Relaxed structures: Pnma TiSi(001) on I41/a BaMoO4(101)

5 cells of TiSi(001) on 3 of BaMoO4(101), with [110] along [11-1]; the film is strained by +0.3% and −2.1% in the plane and +0.6% along its normal. The learned potential PET-MAD placed the film on the substrate, for up to three pairs of terminations. DFT then relaxed up to 6 Å on each side of the interface, with the rest of the substrate held and the rest of the film rigid, and the same atoms of each slab alone.

The interface (24 Ba, 24 Mo, 96 O, 50 Si and 50 Ti atoms), relaxed in r2SCAN+rVV10:
244
Lattice="-2.7941 6.9035 0 -13.9705 -6.9035 0 0 0 46.08" pbc="T T F"
O -12.231 -0.126 6.836
O -6.643 -0.126 6.836
O -1.054 -0.126 6.836
Ba -11.096 -4.966 6.96
Ba -8.302 1.938 6.96
Ba -2.713 1.938 6.96
O -10.58 -2.453 7.135
O -4.992 -2.453 7.135
O -2.198 4.451 7.135
O -13.352 -3.674 7.706
O -7.763 -3.674 7.706
O -4.969 3.23 7.706
Mo -11.123 -0.971 7.909
Mo -5.535 -0.971 7.909
Mo -2.741 5.932 7.909
O -15.303 0.103 8.17
O -9.715 0.103 8.17
O -4.127 0.103 8.17
O -12.522 1.824 9.158
O -6.934 1.824 9.158
O -1.345 1.824 9.158
Mo -13.97 -3.924 9.326
Mo -8.382 -3.924 9.326
Mo -5.588 2.98 9.326
O -11.871 -1.331 9.487
O -6.282 -1.331 9.487
O -3.488 5.572 9.487
O -14.629 -2.472 10.102
O -9.041 -2.472 10.102
O -6.246 4.432 10.102
O -12.644 -4.539 10.334
O -9.85 2.365 10.334
O -4.262 2.365 10.334
Ba -13.965 0.085 10.6
Ba -8.377 0.085 10.6
Ba -2.789 0.085 10.6
Ba -11.176 -2.768 11.872
Ba -8.382 4.136 11.872
Ba -2.794 4.136 11.872
O -12.475 1.877 12.115
O -6.887 1.877 12.115
O -1.299 1.877 12.115
O -16.073 -0.184 12.363
O -10.484 -0.184 12.363
O -4.896 -0.184 12.363
O -13.279 -1.255 12.837
O -7.69 -1.255 12.837
O -4.896 5.648 12.837
Mo -13.971 -5.654 13.149
Mo -11.176 1.249 13.149
Mo -5.588 1.249 13.149
O -12.672 -4.467 13.38
O -9.878 2.437 13.38
O -4.29 2.437 13.38
O -15.269 -2.825 14.195
O -9.681 -2.825 14.195
O -6.887 4.079 14.195
Mo -13.97 -1.637 14.427
Mo -8.382 -1.637 14.427
Mo -5.588 5.266 14.427
O -11.868 0.867 14.738
O -6.28 0.867 14.738
O -0.692 0.867 14.738
O -14.663 -0.204 15.212
O -9.074 -0.204 15.212
O -3.486 -0.204 15.212
O -12.672 -2.265 15.461
O -7.084 -2.265 15.461
O -4.29 4.639 15.461
Ba -11.176 -4.524 15.704
Ba -8.382 2.38 15.704
Ba -2.794 2.38 15.704
Ba -11.176 -0.506 16.982
Ba -5.588 -0.506 16.982
Ba -2.794 6.397 16.982
O -15.269 -2.765 17.225
O -9.681 -2.765 17.225
O -6.887 4.138 17.225
O -13.279 -4.826 17.473
O -10.484 2.078 17.473
O -4.896 2.078 17.473
O -13.279 1.007 17.947
O -7.69 1.007 17.947
O -2.102 1.007 17.947
Mo -13.971 -3.393 18.259
Mo -8.382 -3.393 18.259
Mo -5.588 3.511 18.259
O -12.672 -2.205 18.49
O -7.084 -2.205 18.49
O -4.29 4.699 18.49
O -15.269 -0.563 19.306
O -9.681 -0.563 19.306
O -4.093 -0.563 19.306
Mo -13.97 0.625 19.537
Mo -8.382 0.625 19.537
Mo -2.794 0.625 19.537
O -14.663 -3.775 19.848
O -9.074 -3.775 19.848
O -6.28 3.129 19.848
O -11.868 -4.846 20.323
O -9.074 2.058 20.323
O -3.486 2.058 20.323
O -12.672 -0.003 20.571
O -7.084 -0.003 20.571
O -1.496 -0.003 20.571
Ba -11.176 -2.262 20.814
Ba -5.588 -2.262 20.814
Ba -2.794 4.642 20.814
Ba -5.658 1.862 22.048
Ba -11.216 1.713 22.115
Ba -13.861 -5.119 22.202
O -7.878 -2.562 22.184
O -4.247 -0.427 22.442
O -5.012 4.431 22.408
O -10.003 -0.622 22.544
O -15.44 -0.704 22.879
O -13.322 -2.567 23.093
Mo -8.43 -1.198 23.16
O -7.188 0.06 23.229
O -2.047 3.143 23.159
O -10.418 -3.928 23.262
Mo -2.822 -1.049 23.31
O -1.623 0.25 23.437
O -7.98 3.634 23.371
O -12.793 0.075 23.783
Mo -14.05 -1.167 23.884
O -9.831 1.717 24.441
O -4.411 2.019 24.362
O -12.45 -5.398 24.638
Mo -3.052 3.121 24.619
O -8.629 -1.665 24.823
Mo -10.981 -4.412 24.882
O -3.384 -1.33 24.941
Mo -8.541 2.855 24.869
O -3.569 4.755 24.895
Ba -5.709 -0.208 25.321
O -7.237 1.935 25.52
O -11.505 -2.935 25.621
O -14.396 -1.379 25.676
Ba -10.824 -0.446 25.737
Ba -0.52 0.333 25.823
O -12.464 1.788 25.959
O -6.335 -2.856 26.119
O -2.139 2.523 26.077
Ti -14.43 -1.285 27.808
Ti -7.085 -2.598 27.973
Ti -12.322 1.656 27.99
Ti -2.682 2.795 28.01
Si -11.943 -5.692 28.129
Si -7.449 -0.138 28.145
Si -5.167 2.622 28.072
Si -9.584 -2.804 28.155
Si -2.862 5.26 28.242
Ti -5.015 0.189 28.399
Si -14.322 -3.652 29
Si -12.145 -0.793 28.96
Si -2.582 0.466 29.047
Si -9.899 1.921 28.967
Si -4.808 -2.244 29.075
Ti -11.75 -3.413 29.284
Ti -7.303 2.089 29.327
Ti -5.059 4.816 29.315
Ti -14.003 -6.268 29.366
Ti -9.552 -0.652 29.356
Si -13.653 -1.882 30.506
Si -11.448 0.904 30.542
Ti -8.916 -3.471 30.573
Ti -6.661 -0.731 30.585
Ti -13.959 0.658 30.552
Ti -4.433 1.997 30.573
Si -1.9 2.226 30.574
Si -9.191 3.627 30.558
Ti -2.185 4.755 30.621
Si -4.123 -0.541 30.673
Ti -13.67 -4.166 31.721
Si -11.146 -3.949 31.693
Ti -11.451 -1.394 31.707
Si -8.913 -1.192 31.717
Si -16.156 0.176 31.724
Ti -9.22 1.35 31.712
Si -6.673 1.554 31.715
Si -4.433 4.312 31.704
Ti -1.913 -0.044 31.761
Ti -6.97 4.076 31.753
Ti -7.041 -2.736 33.028
Ti -14.294 -1.36 33.012
Ti -12.069 1.409 33.017
Ti -2.563 2.786 33.031
Si -11.803 -5.714 33.139
Si -9.568 -2.952 33.139
Si -7.333 -0.191 33.139
Ti -4.812 0.032 33.06
Si -5.097 2.571 33.139
Si -2.862 5.332 33.139
Si -14.318 -3.643 34.188
Si -4.818 -2.262 34.188
Si -12.082 -0.882 34.188
Si -2.582 0.499 34.188
Si -9.847 1.88 34.188
Ti -14.029 -6.186 34.281
Ti -11.794 -3.424 34.281
Ti -9.559 -0.663 34.281
Ti -7.323 2.099 34.281
Ti -5.088 4.86 34.281
Ti -8.907 -3.5 35.559
Si -13.654 -1.893 35.617
Ti -6.672 -0.739 35.559
Si -4.154 -0.512 35.617
Ti -13.937 0.642 35.559
Si -11.418 0.868 35.617
Ti -4.437 2.022 35.559
Si -1.919 2.249 35.617
Si -9.183 3.63 35.617
Ti -2.201 4.784 35.559
Ti -13.654 -4.192 36.744
Si -11.126 -3.975 36.699
Ti -11.419 -1.43 36.744
Si -8.89 -1.214 36.699
Ti -1.919 -0.049 36.744
Si -16.155 0.167 36.699
Ti -9.183 1.331 36.744
Si -6.655 1.547 36.699
Ti -6.948 4.093 36.744
Si -4.42 4.309 36.699
Ti -7.031 -2.745 38.01
Ti -14.296 -1.365 38.01
Ti -4.796 0.016 38.01
Ti -12.06 1.397 38.01
Ti -2.56 2.777 38.01
Si -11.793 -5.725 38.273
Si -9.558 -2.963 38.273
Si -7.323 -0.202 38.273
Si -5.087 2.559 38.273
Si -2.852 5.321 38.273
Ti -14.183 -6.056 39.097
Ti -11.948 -3.295 39.097
Ti -9.712 -0.534 39.097
Ti -7.477 2.228 39.097
Ti -5.242 4.989 39.097
Si -14.387 -3.592 39.198
Si -4.887 -2.211 39.198
Si -12.152 -0.83 39.198
Si -2.652 0.55 39.198
Si -9.917 1.931 39.198

The strained slab of Pnma TiSi(001) alone (50 Si and 50 Ti atoms), relaxed in r2SCAN+rVV10:
100
Lattice="-2.7941 6.9035 0 -13.9705 -6.9035 0 0 0 25.6" pbc="T T F"
Si -11.906 -5.651 7.213
Si -9.671 -2.889 7.213
Si -7.435 -0.128 7.213
Si -5.2 2.634 7.213
Si -2.965 5.395 7.213
Ti -7.234 -2.587 7.333
Ti -14.498 -1.206 7.333
Ti -4.999 0.175 7.333
Ti -12.263 1.555 7.333
Ti -2.763 2.936 7.333
Si -14.353 -3.627 8.171
Si -4.853 -2.246 8.171
Si -12.117 -0.865 8.171
Si -2.618 0.515 8.171
Si -9.882 1.896 8.171
Ti -14.022 -6.207 8.454
Ti -11.787 -3.445 8.454
Ti -9.552 -0.684 8.454
Ti -7.316 2.078 8.454
Ti -5.081 4.839 8.454
Ti -8.928 -3.498 9.695
Si -13.664 -1.899 9.742
Ti -6.693 -0.737 9.695
Si -4.164 -0.518 9.742
Ti -13.957 0.644 9.695
Si -11.428 0.863 9.742
Ti -4.457 2.025 9.695
Si -1.929 2.243 9.742
Si -9.193 3.624 9.742
Ti -2.222 4.786 9.695
Si -11.154 -3.965 10.846
Si -8.919 -1.204 10.845
Si -16.183 0.177 10.845
Si -6.683 1.558 10.845
Si -4.448 4.319 10.845
Ti -13.684 -4.186 10.876
Ti -11.449 -1.425 10.876
Ti -1.949 -0.044 10.876
Ti -9.213 1.336 10.876
Ti -6.978 4.098 10.876
Ti -7.057 -2.733 12.178
Ti -14.322 -1.352 12.178
Ti -4.822 0.028 12.178
Ti -12.086 1.409 12.178
Ti -2.586 2.79 12.178
Si -11.817 -5.715 12.276
Si -9.582 -2.954 12.276
Si -7.347 -0.193 12.276
Si -5.111 2.569 12.276
Si -2.876 5.33 12.276
Si -14.332 -3.645 13.325
Si -4.832 -2.264 13.325
Si -12.096 -0.884 13.325
Si -2.596 0.497 13.325
Si -9.861 1.878 13.325
Ti -14.043 -6.187 13.418
Ti -11.808 -3.426 13.418
Ti -9.573 -0.665 13.418
Ti -7.337 2.097 13.418
Ti -5.102 4.858 13.418
Ti -8.921 -3.502 14.696
Ti -6.686 -0.741 14.696
Ti -13.951 0.64 14.696
Ti -4.451 2.021 14.696
Ti -2.215 4.782 14.696
Si -13.668 -1.895 14.754
Si -4.168 -0.514 14.754
Si -11.433 0.866 14.754
Si -1.933 2.247 14.754
Si -9.197 3.628 14.754
Si -11.14 -3.977 15.836
Si -8.904 -1.216 15.836
Si -16.169 0.165 15.836
Si -6.669 1.545 15.836
Si -4.434 4.307 15.836
Ti -13.668 -4.193 15.881
Ti -11.433 -1.432 15.881
Ti -1.933 -0.051 15.881
Ti -9.197 1.329 15.881
Ti -6.962 4.091 15.881
Ti -7.045 -2.747 17.147
Ti -14.31 -1.367 17.147
Ti -4.81 0.014 17.147
Ti -12.074 1.395 17.147
Ti -2.574 2.776 17.147
Si -11.807 -5.727 17.41
Si -9.572 -2.965 17.41
Si -7.337 -0.204 17.41
Si -5.101 2.558 17.41
Si -2.866 5.319 17.41
Ti -14.197 -6.058 18.234
Ti -11.962 -3.297 18.234
Ti -9.726 -0.536 18.234
Ti -7.491 2.226 18.234
Ti -5.256 4.987 18.234
Si -14.401 -3.594 18.334
Si -4.901 -2.213 18.334
Si -12.166 -0.832 18.334
Si -2.666 0.548 18.334
Si -9.931 1.929 18.334
